Relaxed structures from a DFT study of the aqueous cleavage of the Ge-Si bond of Ge(OH)2F-SiH3 (a cluster model of SiGe) by OH⁻; 3 further explicit waters

They can include metastable forms and fragments. Learned potentials proposed many of the starting structures.

The reactants' complex (1 F, 1 Ge, 12 H, 6 O and 1 Si atoms, charge -1, singlet), relaxed in B3LYP-D4 in a continuum of water:
21
pbc="F F F"
O -0.991 1.737 -0.022
Ge -0.542 0.543 1.252
O 0.895 -0.344 0.885
F -1.912 -0.661 1.126
Si -0.825 1.565 3.398
O 2.379 0.471 -1.119
O -1.011 -1.647 -2.486
O 0.563 -2.561 -0.471
O 0.002 0.936 -2.462
H -0.671 1.462 -0.921
H 2.828 1.288 -0.859
H 0.24 2.578 3.593
H -0.722 0.513 4.438
H -2.159 2.211 3.456
H 1.837 0.196 -0.311
H -0.79 -2.148 -3.285
H -0.451 -2.046 -1.768
H 0.113 -3.196 0.105
H 0.672 -1.724 0.09
H -0.365 0.023 -2.541
H 0.91 0.802 -2.099

The products' complex (1 F, 1 Ge, 12 H, 6 O and 1 Si atoms, charge -1, singlet), relaxed in B3LYP-D4 in a continuum of water:
21
pbc="F F F"
O 0.622 1.775 0.387
Ge 0.578 0.493 1.658
O 0.845 0.915 3.398
F 2.46 0.282 1.449
Si 0.902 -0.322 -2.832
O -1.263 0.743 1.78
O -1.503 -2.003 -0.664
O -2.609 0.606 -0.563
O 0.396 -1.27 1.245
H 1.532 1.873 0.069
H 1.791 0.844 3.602
H -0.27 0.535 -2.538
H 0.472 -1.502 -3.623
H 1.886 0.457 -3.625
H -1.665 0.119 2.401
H -1.972 -1.145 -0.751
H -0.803 -1.8 -0.005
H -2.094 1.122 -1.202
H -2.116 0.706 0.296
H 1.539 -0.771 -1.573
H 1.273 -1.656 1.092

An intermediate (1 F, 1 Ge, 12 H, 6 O and 1 Si atoms, charge -1, singlet), relaxed in B3LYP-D4 in a continuum of water:
21
pbc="F F F"
O 1.154 0.817 -0.842
Ge -0.352 -0.221 -0.972
O 0.615 -1.762 -1.391
F -1.336 1.475 -0.358
Si -1.794 -0.116 -2.869
O -0.27 2.277 2.015
O 2.144 0.704 1.774
O 0.989 -1.777 2.372
O -0.912 -0.911 0.633
H 0.877 1.743 -0.753
H 1.259 -1.987 -0.701
H -1.586 1.183 -3.555
H -1.521 -1.222 -3.821
H -3.2 -0.208 -2.402
H -0.688 2.028 1.16
H 1.917 0.707 0.816
H 1.844 -0.185 2.072
H 0.279 -1.539 1.723
H 1.456 -2.525 1.97
H 0.562 1.758 2.028
H -1.438 -0.242 1.099

An intermediate (1 F, 1 Ge, 12 H, 6 O and 1 Si atoms, charge -1, singlet), relaxed in B3LYP-D4 in a continuum of water:
21
pbc="F F F"
O -0.021 1.063 2.24
Ge -0.866 -0.445 1.891
O 0.034 -1.591 0.9
F -1.1 -1.164 3.484
Si 2.837 -0.448 -0.136
O -1.992 0.799 -1.174
O -2.522 -0.238 1.312
O -0.934 -1.635 -1.722
O 0.223 2.189 -0.209
H 0.12 1.56 1.385
H 0.991 -1.251 0.641
H 2.613 0.863 -0.896
H 3.979 0.041 0.745
H 3.678 -1.134 -1.207
H -2.623 1.139 -1.827
H -1.639 -0.054 -1.54
H -2.503 0.167 0.408
H -0.148 -1.631 -2.29
H -0.58 -1.707 -0.805
H 1.004 1.724 -0.562
H -0.55 1.751 -0.637
